Relaxed structures from a DFT study of interstitial Na at the intrinsic stacking fault on (111) in BN (F-43m)

They can include metastable forms and reference structures, such as a clean host or a free molecule. Learned potentials proposed many of the starting structures, and made any amorphous part.

A guest at one site (B132N132Na, charge +1), relaxed in r2SCAN:
265
Lattice="7.6573 -4.4209 0 0 8.8419 0 0 0 22.9619" pbc="T T T"
N 3.827 -2.209 1.53
N 6.38 -2.21 1.53
N 0 0.001 1.53
N 2.553 0.001 1.53
N 5.105 0.001 1.531
N 1.277 2.211 1.53
N 3.83 2.212 1.53
N 6.381 2.21 1.53
N 0 4.42 1.53
N 2.553 4.422 1.531
N 5.104 4.422 1.53
N 1.276 6.631 1.53
B 5.102 -2.945 2.041
B 1.277 -0.737 2.042
B 3.828 -0.735 2.043
B 6.381 -0.737 2.043
B 0 1.475 2.042
B 2.555 1.476 2.041
B 5.106 1.474 2.043
B 1.277 3.684 2.043
B 3.829 3.686 2.043
B 6.38 3.684 2.042
B 0 5.892 2.041
B 2.552 5.895 2.043
N 5.099 -2.944 3.605
N 1.278 -0.737 3.607
N 3.828 -0.735 3.611
N 6.38 -0.738 3.611
N 0 1.476 3.607
N 2.558 1.477 3.605
N 5.107 1.474 3.611
N 1.277 3.683 3.611
N 3.829 3.686 3.611
N 6.379 3.684 3.607
N 0 5.889 3.605
N 2.551 5.895 3.611
B 6.373 -3.679 4.11
B 2.553 -1.473 4.121
B 5.101 -1.471 4.121
B 1.284 0.742 4.11
B 3.832 0.74 4.121
B 6.381 0.733 4.121
B 0 2.949 4.121
B 2.556 2.95 4.121
B 5.104 2.948 4.121
B 1.276 5.154 4.121
B 3.825 5.161 4.121
B 0 7.36 4.11
N 6.368 -3.676 5.669
N 2.555 -1.474 5.696
N 5.1 -1.47 5.695
N 1.29 0.745 5.669
N 3.834 0.74 5.695
N 6.381 0.732 5.695
N 5.103 2.947 5.696
N 0 2.95 5.696
N 2.557 2.951 5.695
N 1.277 5.153 5.695
N 3.824 5.161 5.695
N 0 7.354 5.669
B 0 0.001 6.127
B 3.83 -2.211 6.214
B 6.372 -2.201 6.192
B 2.564 0.004 6.192
B 5.105 0.001 6.213
B 1.285 2.22 6.192
B 3.828 2.21 6.214
B 6.378 2.199 6.192
B 0 4.423 6.214
B 2.553 4.422 6.213
B 5.093 4.425 6.192
B 1.279 6.62 6.192
N 0 0.001 7.606
N 3.837 -2.215 7.797
N 6.369 -2.182 7.775
N 2.583 -0.002 7.775
N 5.105 0.001 7.793
N 1.289 2.239 7.775
N 3.82 2.206 7.797
N 6.363 2.186 7.775
N 0 4.431 7.797
N 2.552 4.422 7.793
N 5.075 4.419 7.775
N 1.294 6.607 7.775
B 1.396 -0.805 8.21
B 0 1.612 8.21
B 6.262 3.616 8.21
B 5.104 -2.946 8.318
B 3.853 -0.744 8.321
B 6.376 -0.712 8.321
B 2.553 1.475 8.318
B 5.086 1.457 8.321
B 1.282 3.709 8.321
B 3.805 3.677 8.321
B 0 5.894 8.318
B 2.571 5.878 8.321
Na 0 0.001 9.35
N 5.084 -2.935 9.899
N 3.852 -0.741 9.895
N 6.374 -0.713 9.895
N 2.574 1.486 9.899
N 5.089 1.456 9.895
N 1.284 3.708 9.895
N 3.805 3.68 9.895
N 0 5.871 9.899
N 2.569 5.877 9.895
N 1.418 -0.818 9.954
N 0 1.638 9.954
N 6.239 3.603 9.954
B 5.109 -1.455 10.43
B 3.842 0.725 10.43
B 6.364 0.732 10.43
B 2.548 2.966 10.43
B 3.816 5.146 10.43
B 1.294 5.153 10.43
B 6.27 -3.619 10.523
B 2.62 -1.512 10.452
B 1.388 0.802 10.523
B 5.037 2.909 10.452
B 0 3.026 10.452
B 0 7.24 10.523
N 6.366 -3.675 12.029
N 2.573 -1.485 12.019
N 5.108 -1.47 12.005
N 1.292 0.746 12.029
N 3.829 0.733 12.005
N 6.377 0.739 12.005
N 5.084 2.936 12.019
N 0 2.972 12.019
N 2.549 2.951 12.005
N 1.28 5.16 12.005
N 3.828 5.154 12.005
N 0 7.351 12.029
B 1.292 -0.745 12.549
B 3.835 -0.738 12.547
B 6.379 -0.73 12.547
B 0 1.493 12.549
B 5.1 1.469 12.547
B 1.278 3.691 12.547
B 3.822 3.683 12.547
B 6.365 3.676 12.549
B 2.557 5.89 12.547
B 5.09 -2.938 12.557
B 2.567 1.483 12.557
B 0 5.878 12.557
N 5.1 -2.944 14.111
N 1.279 -0.738 14.105
N 3.831 -0.735 14.109
N 6.379 -0.735 14.109
N 0 1.477 14.105
N 2.558 1.477 14.111
N 5.105 1.472 14.109
N 1.278 3.686 14.109
N 3.827 3.686 14.109
N 6.379 3.683 14.105
N 0 5.889 14.111
N 2.552 5.893 14.109
B 6.379 -3.682 14.634
B 2.555 -1.475 14.636
B 5.104 -1.471 14.639
B 1.278 0.739 14.634
B 3.831 0.737 14.639
B 6.38 0.735 14.639
B 5.102 2.946 14.636
B 0 2.951 14.636
B 2.553 2.95 14.639
B 1.278 5.156 14.639
B 3.826 5.158 14.639
B 0 7.367 14.634
N 6.381 -3.683 16.183
N 2.553 -1.473 16.185
N 5.105 -1.473 16.187
N 1.276 0.738 16.183
N 3.829 0.737 16.187
N 6.381 0.737 16.187
N 0 2.948 16.185
N 2.553 2.948 16.187
N 5.105 2.948 16.185
N 1.277 5.158 16.187
N 3.828 5.158 16.187
N 0 7.369 16.183
B 3.829 -2.21 16.709
B 6.381 -2.209 16.708
B 0 0.001 16.706
B 2.553 0 16.708
B 5.105 0.001 16.71
B 1.276 2.211 16.708
B 3.829 2.211 16.709
B 6.381 2.211 16.708
B 0 4.422 16.709
B 2.553 4.422 16.71
B 5.105 4.421 16.708
B 1.277 6.632 16.708
N 3.829 -2.21 18.262
N 6.381 -2.21 18.261
N 0 0.001 18.26
N 2.552 0.001 18.261
N 5.105 0.001 18.262
N 1.276 2.211 18.261
N 3.829 2.211 18.262
N 6.381 2.211 18.261
N 0 4.421 18.262
N 2.553 4.422 18.262
N 5.105 4.422 18.261
N 1.276 6.632 18.261
B 5.105 -2.947 18.781
B 1.276 -0.736 18.781
B 3.829 -0.736 18.781
B 6.381 -0.736 18.781
B 0 1.474 18.781
B 2.552 1.474 18.781
B 5.105 1.474 18.781
B 1.276 3.685 18.781
B 3.829 3.685 18.781
B 6.381 3.685 18.781
B 0 5.895 18.781
B 2.552 5.895 18.781
N 5.105 -2.947 20.337
N 1.276 -0.736 20.337
N 3.829 -0.736 20.338
N 6.381 -0.736 20.338
N 0 1.474 20.337
N 2.553 1.474 20.337
N 5.105 1.474 20.338
N 1.276 3.685 20.338
N 3.829 3.685 20.338
N 6.381 3.685 20.337
N 0 5.895 20.337
N 2.552 5.895 20.338
B 6.381 -3.684 20.855
B 2.552 -1.473 20.855
B 5.105 -1.473 20.855
B 1.276 0.737 20.855
B 3.829 0.738 20.855
B 6.381 0.737 20.855
B 0 2.948 20.855
B 2.553 2.948 20.855
B 5.105 2.948 20.855
B 1.276 5.158 20.855
B 3.829 5.159 20.855
B 0 7.369 20.855
N 6.381 -3.683 22.414
N 2.552 -1.473 22.414
N 5.105 -1.473 22.415
N 1.276 0.737 22.414
N 3.829 0.738 22.415
N 6.381 0.737 22.415
N 0 2.947 22.414
N 2.553 2.948 22.415
N 5.105 2.948 22.414
N 1.276 5.158 22.415
N 3.828 5.159 22.415
N 0 7.369 22.414
B 3.828 -2.209 22.929
B 6.381 -2.21 22.929
B 0 0.001 22.93
B 2.553 0.001 22.929
B 5.105 0.001 22.93
B 1.277 2.211 22.929
B 3.83 2.212 22.929
B 6.381 2.211 22.929
B 0 4.421 22.929
B 2.553 4.422 22.93
B 5.105 4.422 22.929
B 1.276 6.632 22.929

A guest at one site (B132N132Na, charge +1), relaxed in r2SCAN:
265
Lattice="7.6573 -4.4209 0 0 8.8419 0 0 0 22.9619" pbc="T T T"
N 3.829 -2.207 1.539
N 6.381 -2.207 1.539
N 0.001 0.003 1.539
N 2.553 0.003 1.538
N 5.105 0.003 1.539
N 1.277 2.213 1.539
N 3.829 2.213 1.539
N 6.382 2.214 1.539
N 0.001 4.424 1.539
N 2.553 4.424 1.539
N 5.105 4.424 1.539
N 1.277 6.635 1.539
B 5.105 -2.944 2.054
B 1.277 -0.734 2.054
B 3.829 -0.734 2.054
B 6.381 -0.734 2.054
B 0 1.477 2.055
B 2.553 1.477 2.054
B 5.105 1.477 2.055
B 1.277 3.687 2.054
B 3.829 3.687 2.054
B 6.382 3.687 2.054
B 0.001 5.898 2.054
B 2.553 5.898 2.055
N 5.105 -2.944 3.619
N 1.277 -0.734 3.619
N 3.829 -0.733 3.619
N 6.381 -0.733 3.619
N 0 1.477 3.62
N 2.553 1.476 3.619
N 5.106 1.477 3.62
N 1.277 3.687 3.619
N 3.829 3.687 3.619
N 6.382 3.688 3.619
N 0.001 5.898 3.619
N 2.553 5.897 3.62
B 6.381 -3.681 4.133
B 2.553 -1.471 4.133
B 5.104 -1.47 4.132
B 1.277 0.74 4.133
B 3.829 0.74 4.133
B 6.382 0.74 4.133
B 2.553 2.949 4.132
B 0 2.951 4.132
B 5.106 2.951 4.132
B 1.277 5.16 4.133
B 3.829 5.16 4.133
B 0.001 7.372 4.132
N 6.38 -3.68 5.701
N 2.553 -1.471 5.702
N 5.104 -1.47 5.7
N 7.656 -1.47 5.701
N 1.276 0.74 5.702
N 3.83 0.74 5.702
N 6.383 0.741 5.701
N 2.553 2.948 5.7
N 5.107 2.951 5.701
N 1.277 5.159 5.701
N 3.829 5.159 5.701
N 0.002 7.372 5.7
B 7.656 -4.416 6.21
B 3.829 -2.21 6.21
B 6.377 -2.204 6.21
B 2.553 0.003 6.214
B 5.108 0.005 6.21
B 1.274 2.215 6.21
B 3.832 2.215 6.21
B 6.387 2.216 6.21
B 0.001 4.424 6.214
B 2.553 4.418 6.21
B 5.105 4.424 6.214
B 1.277 6.632 6.21
N 7.652 -4.413 7.782
N 6.372 -2.202 7.781
N 2.553 0.003 7.79
N 5.111 0.008 7.782
N 1.27 2.216 7.782
N 3.836 2.216 7.782
N 6.391 2.219 7.781
N 0.001 4.424 7.79
N 2.553 4.413 7.781
N 5.105 4.424 7.79
N 1.278 6.627 7.782
N 3.828 6.627 7.782
B 7.639 -2.933 8.275
B 3.839 -0.739 8.285
B 6.382 -0.729 8.302
B 2.553 1.488 8.285
B 5.124 1.488 8.275
B 1.273 3.685 8.302
B 3.833 3.685 8.302
B 6.381 3.692 8.302
B 0.004 5.895 8.302
B 2.553 5.876 8.275
B 5.102 5.895 8.302
B 1.267 8.102 8.285
N 3.869 -0.757 9.845
N 2.553 1.523 9.845
N 1.237 8.085 9.845
N 7.6 -2.911 9.851
N 6.382 -0.725 9.881
N 5.164 1.51 9.851
N 1.269 3.683 9.881
N 3.837 3.683 9.881
N 6.381 3.696 9.881
N 2.553 5.831 9.851
N 0.008 5.892 9.881
N 5.098 5.892 9.881
B 1.127 0.826 10.328
B 3.979 0.826 10.328
B 2.553 7.199 10.329
B 5.121 -1.48 10.404
B 7.642 -1.448 10.411
B 6.409 0.742 10.411
B 7.642 2.941 10.404
B 2.553 2.968 10.404
B 5.121 2.973 10.411
B 1.265 5.136 10.411
B 3.841 5.136 10.411
B 6.354 5.163 10.411
Na 2.553 0.003 11.137
N 6.366 -3.676 11.992
N 5.118 -1.478 11.994
N 7.646 -1.459 11.992
N 6.397 0.745 11.992
N 1.178 0.797 12.034
N 3.928 0.797 12.034
N 7.645 2.943 11.994
N 2.553 2.965 11.994
N 5.117 2.961 11.992
N 1.273 5.145 11.992
N 3.833 5.145 11.992
N 2.553 7.257 12.034
B 6.389 -0.726 12.53
B 1.266 3.689 12.53
B 3.84 3.689 12.53
B 6.375 3.695 12.53
B 0.004 5.888 12.53
B 5.102 5.888 12.53
B 7.612 -2.918 12.551
B 3.897 -0.773 12.584
B 5.151 1.503 12.551
B 2.553 1.555 12.584
B 2.553 5.845 12.551
B 1.209 8.069 12.584
N 5.102 -2.946 14.1
N 7.643 -2.936 14.112
N 3.838 -0.739 14.111
N 6.382 -0.73 14.1
N 2.553 1.487 14.111
N 5.12 1.485 14.112
N 1.274 3.686 14.1
N 3.832 3.686 14.1
N 6.382 3.691 14.1
N 0.003 5.896 14.1
N 2.553 5.881 14.112
N 1.268 8.103 14.111
B 6.376 -3.68 14.637
B 5.114 -1.476 14.64
B 7.654 -1.466 14.637
B 1.266 0.746 14.636
B 3.84 0.746 14.636
B 6.387 0.741 14.637
B 7.649 2.945 14.64
B 2.553 2.961 14.64
B 5.109 2.955 14.637
B 1.275 5.156 14.637
B 3.831 5.156 14.637
B 2.553 7.359 14.636
N 6.38 -3.681 16.187
N 2.553 -1.472 16.182
N 5.108 -1.472 16.186
N 1.275 0.741 16.182
N 3.831 0.741 16.182
N 6.384 0.74 16.187
N 7.655 2.949 16.186
N 0 2.953 16.187
N 2.553 2.954 16.186
N 5.106 2.953 16.187
N 1.275 5.16 16.187
N 3.831 5.16 16.187
B 7.655 -4.418 16.71
B 3.831 -2.209 16.71
B 6.383 -2.208 16.713
B 2.553 0.003 16.707
B 5.108 0.003 16.71
B 1.276 2.216 16.71
B 3.83 2.216 16.71
B 6.381 2.213 16.713
B 0.001 4.424 16.713
B 2.553 4.425 16.713
B 5.105 4.424 16.713
B 1.275 6.633 16.71
N 3.829 -2.207 18.263
N 6.382 -2.207 18.264
N 0 0.003 18.263
N 2.553 0.003 18.26
N 5.105 0.003 18.263
N 1.277 2.214 18.263
N 3.829 2.214 18.263
N 6.381 2.214 18.264
N 0.001 4.424 18.265
N 2.553 4.425 18.264
N 5.105 4.424 18.265
N 1.277 6.635 18.263
B 5.105 -2.944 18.787
B 1.277 -0.734 18.785
B 3.829 -0.734 18.785
B 6.382 -0.734 18.787
B 0.001 1.477 18.786
B 2.553 1.477 18.785
B 5.105 1.477 18.786
B 1.277 3.687 18.787
B 3.829 3.687 18.787
B 6.381 3.687 18.787
B 0 5.898 18.787
B 2.553 5.898 18.786
N 5.105 -2.944 20.342
N 1.277 -0.734 20.341
N 3.829 -0.734 20.341
N 6.381 -0.734 20.342
N 0.001 1.477 20.342
N 2.553 1.477 20.341
N 5.105 1.477 20.342
N 1.277 3.687 20.342
N 3.829 3.687 20.342
N 6.382 3.687 20.342
N 0.001 5.898 20.342
N 2.553 5.898 20.342
B 6.382 -3.681 20.862
B 2.553 -1.47 20.862
B 5.105 -1.47 20.862
B 1.277 0.74 20.862
B 3.829 0.74 20.862
B 6.382 0.74 20.862
B 0 2.95 20.862
B 2.553 2.95 20.862
B 5.105 2.95 20.862
B 1.277 5.161 20.862
B 3.829 5.161 20.862
B 0.001 7.372 20.862
N 6.382 -3.681 22.421
N 2.553 -1.47 22.421
N 5.105 -1.47 22.421
N 1.277 0.74 22.421
N 3.829 0.74 22.421
N 6.382 0.74 22.421
N 0 2.95 22.421
N 2.553 2.95 22.421
N 5.105 2.95 22.421
N 1.277 5.161 22.421
N 3.829 5.161 22.421
N 0.001 7.372 22.421
B 3.829 -2.207 22.939
B 6.382 -2.207 22.939
B 0.001 0.003 22.939
B 2.553 0.003 22.939
B 5.105 0.003 22.939
B 1.277 2.214 22.939
B 3.829 2.214 22.939
B 6.382 2.214 22.939
B 0.001 4.424 22.939
B 2.553 4.424 22.939
B 5.105 4.424 22.939
B 1.277 6.635 22.939

A guest at one site (B132N132Na, charge +1), relaxed in r2SCAN:
265
Lattice="7.6573 -4.4209 0 0 8.8419 0 0 0 22.9619" pbc="T T T"
N 6.382 -2.214 1.543
N 2.553 -0.003 1.543
N 5.105 -0.003 1.543
N 1.277 2.207 1.543
N 3.829 2.207 1.543
N 6.381 2.207 1.543
N 0 4.418 1.543
N 2.553 4.418 1.543
N 5.105 4.418 1.543
N 1.277 6.628 1.543
N 3.829 6.628 1.543
N 0 8.839 1.543
B 3.829 -0.74 2.061
B 6.382 -0.74 2.061
B 0 1.47 2.061
B 2.553 1.47 2.061
B 5.105 1.47 2.061
B 1.277 3.681 2.061
B 3.829 3.681 2.061
B 6.381 3.681 2.061
B 0 5.891 2.061
B 2.553 5.891 2.061
B 5.105 5.891 2.061
B 1.277 8.102 2.061
N 3.829 -0.74 3.623
N 6.382 -0.74 3.623
N 0 1.47 3.623
N 2.553 1.47 3.623
N 5.105 1.47 3.623
N 1.277 3.681 3.623
N 3.829 3.681 3.623
N 6.381 3.681 3.623
N 0 5.891 3.623
N 2.553 5.891 3.623
N 5.105 5.891 3.623
N 1.277 8.102 3.623
B 5.105 -1.477 4.138
B 1.277 0.734 4.139
B 3.829 0.734 4.138
B 6.382 0.733 4.138
B 0 2.944 4.139
B 2.553 2.944 4.139
B 5.105 2.944 4.138
B 1.277 5.154 4.138
B 3.829 5.154 4.138
B 6.382 5.155 4.138
B 0 7.365 4.138
B 2.553 7.365 4.138
N 5.105 -1.477 5.703
N 1.277 0.734 5.705
N 3.829 0.734 5.703
N 6.381 0.733 5.703
N 0 2.944 5.705
N 2.553 2.944 5.705
N 5.105 2.944 5.703
N 1.277 5.154 5.703
N 3.829 5.154 5.703
N 6.382 5.155 5.703
N 0 7.365 5.703
N 2.553 7.365 5.703
B 6.381 -2.214 6.217
B 2.553 -0.003 6.217
B 5.105 -0.003 6.215
B 1.277 2.207 6.218
B 3.829 2.207 6.217
B 6.381 2.207 6.215
B 0 4.418 6.217
B 2.553 4.418 6.217
B 5.105 4.418 6.215
B 1.277 6.628 6.215
B 3.829 6.628 6.215
B 0 8.839 6.217
N 6.38 -2.213 7.786
N 2.553 -0.004 7.786
N 5.104 -0.003 7.783
N 1.277 2.207 7.789
N 3.83 2.208 7.786
N 6.381 2.207 7.782
N 0 4.418 7.786
N 2.553 4.418 7.786
N 5.106 4.418 7.783
N 1.277 6.627 7.783
N 3.829 6.628 7.782
N 0 8.838 7.786
B 7.656 -2.951 8.297
B 3.83 -0.742 8.294
B 6.378 -0.738 8.295
B 2.554 1.469 8.297
B 5.107 1.471 8.294
B 7.656 1.472 8.294
B 1.277 3.683 8.297
B 3.832 3.683 8.295
B 6.381 3.679 8.294
B 2.554 5.893 8.294
B 5.103 5.892 8.294
B 1.277 8.098 8.295
N 7.652 -2.954 9.871
N 3.832 -0.744 9.866
N 6.376 -0.737 9.865
N 2.558 1.467 9.871
N 5.111 1.47 9.866
N 7.655 1.475 9.866
N 1.277 3.687 9.871
N 3.834 3.684 9.865
N 6.378 3.677 9.866
N 2.555 5.896 9.866
N 5.1 5.891 9.866
N 1.277 8.096 9.865
B 2.556 -1.475 10.388
B 5.105 -1.48 10.388
B 7.645 -1.47 10.374
B 1.277 0.72 10.374
B 3.848 0.723 10.365
B 6.384 0.735 10.388
B 5.105 2.941 10.388
B 7.655 2.946 10.388
B 2.565 2.951 10.374
B 6.362 5.144 10.365
B 1.277 5.177 10.365
B 3.826 5.156 10.388
N 7.617 -1.454 11.946
N 1.277 0.687 11.946
N 2.593 2.967 11.946
N 2.562 -1.473 11.981
N 5.104 -1.487 11.981
N 3.889 0.699 11.952
N 6.39 0.739 11.981
N 5.106 2.934 11.981
N 7.649 2.948 11.981
N 6.321 5.12 11.952
N 1.277 5.224 11.952
N 3.821 5.16 11.981
B 7.506 -3.038 12.433
B 2.705 1.383 12.433
B 1.277 3.856 12.433
B 3.845 -0.764 12.514
B 6.366 -0.731 12.506
B 5.134 1.468 12.514
B 7.645 1.496 12.514
B 3.844 3.689 12.506
B 6.365 3.657 12.514
B 2.565 5.917 12.514
B 5.077 5.889 12.514
B 1.277 8.084 12.506
Na 1.277 2.207 13.235
N 7.56 -3.007 14.138
N 3.841 -0.751 14.094
N 6.369 -0.733 14.096
N 2.65 1.414 14.138
N 5.121 1.465 14.094
N 7.654 1.486 14.094
N 3.842 3.688 14.096
N 6.369 3.67 14.094
N 1.277 3.794 14.138
N 2.556 5.907 14.094
N 5.09 5.886 14.094
N 1.277 8.087 14.096
B 2.563 -1.479 14.627
B 5.099 -1.485 14.627
B 6.385 0.743 14.627
B 5.112 2.936 14.627
B 7.647 2.942 14.627
B 3.825 5.164 14.627
B 7.59 -1.438 14.681
B 1.277 0.655 14.681
B 3.874 0.707 14.65
B 2.62 2.983 14.681
B 6.336 5.128 14.65
B 1.277 5.207 14.65
N 2.556 -1.475 16.185
N 5.106 -1.481 16.185
N 7.649 -1.472 16.198
N 1.277 0.724 16.198
N 3.845 0.724 16.2
N 6.385 0.735 16.185
N 2.561 2.949 16.198
N 5.105 2.94 16.185
N 7.655 2.946 16.185
N 6.365 5.145 16.2
N 1.277 5.173 16.2
N 3.825 5.156 16.185
B 6.37 -2.22 16.723
B 2.564 -0.01 16.723
B 5.113 -0.008 16.721
B 1.277 2.207 16.714
B 3.841 2.201 16.723
B 6.381 2.207 16.714
B 0 4.431 16.723
B 2.553 4.431 16.723
B 5.098 4.413 16.721
B 7.647 4.41 16.723
B 1.277 6.637 16.721
B 3.829 6.628 16.714
N 6.379 -2.215 18.27
N 2.555 -0.004 18.27
N 5.11 -0.006 18.271
N 1.277 2.207 18.263
N 3.831 2.206 18.27
N 6.381 2.207 18.268
N 0.001 4.42 18.27
N 2.552 4.42 18.27
N 5.101 4.415 18.271
N 7.655 4.417 18.27
N 1.277 6.633 18.271
N 3.829 6.628 18.268
B 7.656 -2.952 18.793
B 3.831 -0.741 18.795
B 6.382 -0.741 18.796
B 2.554 1.469 18.793
B 5.108 1.469 18.795
B 1.277 3.683 18.793
B 3.828 3.68 18.796
B 6.379 3.679 18.795
B 0 5.894 18.795
B 2.553 5.894 18.795
B 5.103 5.89 18.795
B 1.277 8.102 18.796
N 3.83 -0.74 20.347
N 6.382 -0.741 20.348
N 0.001 1.47 20.346
N 2.553 1.47 20.346
N 5.106 1.47 20.347
N 1.277 3.681 20.346
N 3.828 3.68 20.348
N 6.381 3.68 20.347
N 0 5.892 20.347
N 2.553 5.892 20.347
N 5.105 5.891 20.347
N 1.277 8.103 20.348
B 5.105 -1.477 20.871
B 1.277 0.734 20.87
B 3.829 0.733 20.87
B 6.382 0.733 20.871
B 0.001 2.944 20.87
B 2.552 2.944 20.87
B 5.105 2.944 20.871
B 1.277 5.155 20.87
B 3.829 5.154 20.871
B 6.381 5.154 20.87
B 0 7.365 20.871
B 2.553 7.365 20.871
N 5.105 -1.477 22.426
N 1.277 0.734 22.425
N 3.829 0.734 22.425
N 6.382 0.734 22.426
N 0.001 2.944 22.425
N 2.552 2.944 22.425
N 5.105 2.944 22.426
N 1.277 5.154 22.425
N 3.829 5.154 22.426
N 6.381 5.155 22.425
N 0 7.365 22.426
N 2.553 7.365 22.426
B 6.382 -2.214 22.946
B 2.553 -0.003 22.946
B 5.105 -0.003 22.946
B 1.277 2.207 22.946
B 3.829 2.207 22.946
B 6.381 2.207 22.946
B 0 4.418 22.946
B 2.553 4.418 22.946
B 5.105 4.418 22.946
B 1.277 6.628 22.946
B 3.829 6.628 22.946
B 0 8.839 22.946
